Relaxed structures: R-3m RbLaO2(10-14) on F-43m ZnSe(110)

3 cells of RbLaO2(10-14) on 4 of ZnSe(110), with [20-2-1] along [1-10]; the film is strained by +2.5% and +1.1% in the plane and −1.2% along its normal. The learned potential PET-MAD placed the film on the substrate, for up to three pairs of terminations. DFT then relaxed up to 6 Å on each side of the interface, with the rest of the substrate held and the rest of the film rigid, and the same atoms of each slab alone.

The interface (21 La, 42 O, 21 Rb, 40 Se and 40 Zn atoms), relaxed in r2SCAN+rVV10:
164
Lattice="7.9828 0 0 0 11.2894 0 0 0 50.4" pbc="T T F"
Se 3.988 4.357 6.54
Se 7.98 4.357 6.54
Se 3.988 10.001 6.54
Se 7.98 10.001 6.54
Zn 1.991 3.236 7.173
Zn 5.983 3.236 7.173
Zn 1.991 8.88 7.173
Zn 5.983 8.88 7.173
Zn 0.001 5.633 8.609
Zn 3.992 5.633 8.609
Zn 0.001 11.277 8.609
Zn 3.992 11.277 8.609
Se 1.995 1.408 8.71
Se 5.987 1.408 8.71
Se 1.995 7.052 8.71
Se 5.987 7.052 8.71
Zn 1.997 2.833 10.709
Zn 5.989 2.833 10.709
Se 0.001 4.252 10.665
Se 3.992 4.252 10.665
Zn 1.997 8.478 10.709
Zn 5.989 8.478 10.709
Se 0.001 9.897 10.665
Se 3.992 9.897 10.665
Zn 0 0 12.679
Zn 3.991 0 12.679
Se 1.996 1.411 12.679
Se 5.987 1.411 12.679
Zn 0 5.645 12.679
Zn 3.991 5.645 12.679
Se 1.996 7.056 12.679
Se 5.987 7.056 12.679
Zn 1.996 2.822 14.674
Zn 5.987 2.822 14.674
Se 0 4.234 14.674
Se 3.991 4.234 14.674
Zn 1.996 8.467 14.674
Zn 5.987 8.467 14.674
Se 0 9.878 14.674
Se 3.991 9.878 14.674
Zn 0 0 16.67
Zn 3.991 0 16.67
Se 1.996 1.411 16.67
Se 5.987 1.411 16.67
Zn 0 5.645 16.67
Zn 3.991 5.645 16.67
Se 1.996 7.056 16.67
Se 5.987 7.056 16.67
Zn 1.996 2.822 18.666
Zn 5.987 2.822 18.666
Se 0 4.234 18.666
Se 3.991 4.234 18.666
Zn 1.996 8.467 18.666
Zn 5.987 8.467 18.666
Se 0 9.878 18.666
Se 3.991 9.878 18.666
Se 2.017 1.388 20.643
Se 5.981 1.379 20.636
Zn -0.001 5.685 20.614
Zn 3.997 5.688 20.604
Se 2.003 7.096 20.689
Se 5.986 7.102 20.684
Zn 0.011 11.281 20.656
Zn 3.995 11.22 20.756
Zn 2.034 2.802 22.633
Zn 5.962 2.77 22.637
Se 0.003 4.19 22.553
Se 4.006 4.235 22.575
Zn 2.091 8.52 22.709
Zn 5.924 8.541 22.696
Se 0.02 9.853 22.666
Se 3.998 9.989 22.891
Zn 0.037 6.019 24.041
Zn 4.016 6.027 24.125
Zn 0.003 0.426 24.18
Se 5.969 1.526 24.672
Se 1.998 1.562 24.668
Se 6.031 7.129 24.721
Se 2.009 7.128 24.774
Zn 3.986 0.154 25.206
O 3.854 11.023 27.031
Rb 6.316 9.219 27.471
Rb 6.343 5.434 27.681
La 2.317 1.827 27.832
Rb 6.412 1.826 27.814
O 3.814 3.62 27.848
La 2.287 9.166 27.773
La 2.396 5.51 27.887
O 3.797 7.395 27.874
O 0.762 3.596 28.09
O 0.717 7.384 28.081
O 0.778 11.149 28.064
O 2.146 9.284 30.125
O 2.159 1.713 30.181
O 2.106 5.506 30.219
La 0.477 7.388 30.428
La 0.515 11.134 30.411
Rb 4.558 11.11 30.388
La 0.515 3.625 30.467
Rb 4.513 3.641 30.503
Rb 4.512 7.393 30.482
O 6.902 1.736 30.672
O 6.912 5.489 30.668
O 6.885 9.278 30.663
O 0.298 3.628 32.885
O 0.298 7.391 32.885
O 0.298 11.154 32.885
Rb 2.684 1.73 33.109
La 6.679 1.734 33.107
Rb 2.684 5.493 33.109
La 6.679 5.498 33.107
Rb 2.684 9.256 33.109
La 6.679 9.261 33.107
O 5.071 3.604 33.329
O 5.071 7.367 33.329
O 5.071 11.13 33.329
O 6.455 1.746 35.54
O 6.455 5.509 35.54
O 6.455 9.272 35.54
Rb 0.859 3.612 35.764
La 4.854 3.616 35.762
Rb 0.859 7.375 35.764
La 4.854 7.379 35.762
Rb 0.859 11.138 35.764
La 4.854 11.142 35.762
O 3.246 1.722 35.984
O 3.246 5.485 35.984
O 3.246 9.248 35.984
O 4.63 3.628 38.194
O 4.63 7.391 38.194
O 4.63 11.154 38.194
La 3.028 1.734 38.417
Rb 7.016 1.73 38.419
La 3.028 5.498 38.417
Rb 7.016 5.493 38.419
La 3.028 9.261 38.417
Rb 7.016 9.256 38.419
O 1.421 3.604 38.639
O 1.421 7.367 38.639
O 1.421 11.13 38.639
O 2.826 1.729 40.86
O 2.826 5.493 40.86
O 2.826 9.256 40.86
Rb 5.164 3.61 41.036
Rb 5.164 7.373 41.036
Rb 5.164 11.136 41.036
La 1.251 3.611 41.105
La 1.251 7.375 41.105
La 1.251 11.138 41.105
O 7.601 1.727 41.305
O 7.601 5.49 41.305
O 7.601 9.253 41.305
O 0.989 3.614 43.455
O 0.989 7.377 43.455
O 0.989 11.14 43.455
La 7.293 1.726 43.615
La 7.293 5.489 43.615
La 7.293 9.252 43.615
O 5.848 3.617 43.722
O 5.848 7.38 43.722
O 5.848 11.144 43.722
Rb 3.361 1.732 43.897
Rb 3.361 5.495 43.897
Rb 3.361 9.258 43.897

The strained slab of R-3m RbLaO2(10-14) alone (21 La, 42 O and 21 Rb atoms), relaxed in r2SCAN+rVV10:
84
Lattice="7.9828 0 0 0 11.2894 0 0 0 30.24" pbc="T T F"
Rb 6.398 1.762 7.028
Rb 6.398 5.525 7.028
Rb 6.398 9.288 7.028
O 3.909 3.646 7.15
O 3.909 7.409 7.15
O 3.909 11.172 7.15
La 2.458 1.764 7.261
La 2.458 5.527 7.261
La 2.458 9.291 7.261
O 0.8 3.644 7.41
O 0.8 7.408 7.41
O 0.8 11.171 7.41
O 2.17 1.764 9.563
O 2.17 5.527 9.563
O 2.17 9.29 9.563
La 0.531 3.645 9.781
Rb 4.574 3.644 9.845
La 0.531 7.408 9.781
Rb 4.574 7.407 9.845
La 0.531 11.171 9.781
Rb 4.574 11.17 9.845
O 6.943 1.763 10.006
O 6.943 5.526 10.006
O 6.943 9.289 10.006
O 0.346 3.652 12.241
O 0.346 7.415 12.241
O 0.346 11.178 12.241
Rb 2.733 1.754 12.465
La 6.728 1.759 12.463
Rb 2.733 5.517 12.465
La 6.728 5.522 12.463
Rb 2.733 9.281 12.465
La 6.728 9.285 12.463
O 5.12 3.628 12.685
O 5.12 7.391 12.685
O 5.12 11.154 12.685
O 6.504 1.77 14.896
O 6.504 5.533 14.896
O 6.504 9.296 14.896
Rb 0.907 3.636 15.12
La 4.902 3.64 15.118
Rb 0.907 7.399 15.12
La 4.902 7.403 15.118
Rb 0.907 11.162 15.12
La 4.902 11.166 15.118
O 3.294 1.746 15.34
O 3.294 5.509 15.34
O 3.294 9.273 15.34
O 4.678 3.652 17.55
O 4.678 7.415 17.55
O 4.678 11.178 17.55
La 3.077 1.759 17.773
Rb 7.065 1.754 17.775
La 3.077 5.522 17.773
Rb 7.065 5.517 17.775
La 3.077 9.285 17.773
Rb 7.065 9.281 17.775
O 1.469 3.628 17.995
O 1.469 7.391 17.995
O 1.469 11.154 17.995
O 2.874 1.754 20.215
O 2.874 5.517 20.215
O 2.874 9.28 20.215
Rb 5.212 3.634 20.392
Rb 5.212 7.398 20.392
Rb 5.212 11.161 20.392
La 1.299 3.636 20.461
La 1.299 7.399 20.461
La 1.299 11.162 20.461
O 7.649 1.751 20.661
O 7.649 5.514 20.661
O 7.649 9.278 20.661
O 1.037 3.638 22.811
O 1.037 7.401 22.811
O 1.037 11.165 22.811
La 7.341 1.75 22.971
La 7.341 5.513 22.971
La 7.341 9.276 22.971
O 5.897 3.642 23.078
O 5.897 7.405 23.078
O 5.897 11.168 23.078
Rb 3.41 1.756 23.253
Rb 3.41 5.519 23.253
Rb 3.41 9.282 23.253
